FrCsAt2 (P4/mmm)

FrCsAt2 was modelled from FrAt (Pm-3m; itself a constructed crystal) by replacing 50% of the Fr by Cs in an ordered pattern.

We optimised the atoms and lattice with plane-wave r2SCAN in our DFT code, keeping the symmetry. For comparison we relaxed it with PBEsol (our DFT code), r2SCAN+rVV10+SOC (our DFT code) and the machine-learned potential PET-MAD-S 1.6.

Computing times, on virtual CPUs of a shared AMD EPYC server
Method | k-points | One run
r2SCAN (our DFT code) | 5×5×6 | 69 s on 1 CPU
PBEsol (our DFT code) | 5×5×6 | 45 s on 1 CPU
HLE17 (VASP) | 5×5×6 | not given
r2SCAN+rVV10+SOC (our DFT code) | 5×5×6 | 88 s on 2 CPUs
SCAN0 (VASP) | 3×3×4 | not given
HSE06 (VASP) | 3×3×4 | not given
PET-MAD-S 1.6 | n/a | under 1 s on 1 CPU
One run is the wall time to compute the 4-atom cell from scratch, at fixed geometry with those k-points, plus any analysis of its bands, orbitals and charges, which differs between methods.

Spin-orbit coupling splits the 6p bands of At by 2 eV or more, so the gaps, masses and densities of states of a method without it are rough.

The crystal is tetragonal (P4/mmm). Its primitive cell in extended XYZ format, in Å:
4
Lattice="-6.7312 0 0 0 -6.7312 0 0 0 4.7601" pbc="T T T"
At -3.366 0 2.38
At 0 -3.366 2.38
Cs 0 0 0
Fr -3.366 -3.366 0

At 0 K, r2SCAN finds no imaginary vibration at the zone centre.

Property | r2SCAN | PBEsol | r2SCAN+rVV10+SOC | PET-MAD-S 1.6
Band gap (eV) | 3.32 | 2.66 | 2.59 | n/a
Formation energy (eV/atom) | −1.795 | −1.490 | −1.478 | −1.668
Volume per atom (Å³) | 53.92 | 50.11 | 51.36 | 58.63
Mean static permittivity | 7.5 | 8.2 | n/a | n/a
Bulk modulus (GPa) | n/a | 12 | n/a | 7
Harmonic-mean electron mass (m_e) | 0.231 | 0.197 | 0.203 | n/a
Harmonic-mean hole mass (m_e) | n/a | n/a | 0.49 | n/a
Mean electronic permittivity | 3.45 | 3.97 | n/a | n/a

In r2SCAN the gap is nearly direct; the valence edge is mainly At p. SCAN0 typically makes a semiconductor's gap 0.7 eV too wide. The hybrid SCAN0 in the program VASP disagrees on the band gap, giving 4.53 eV.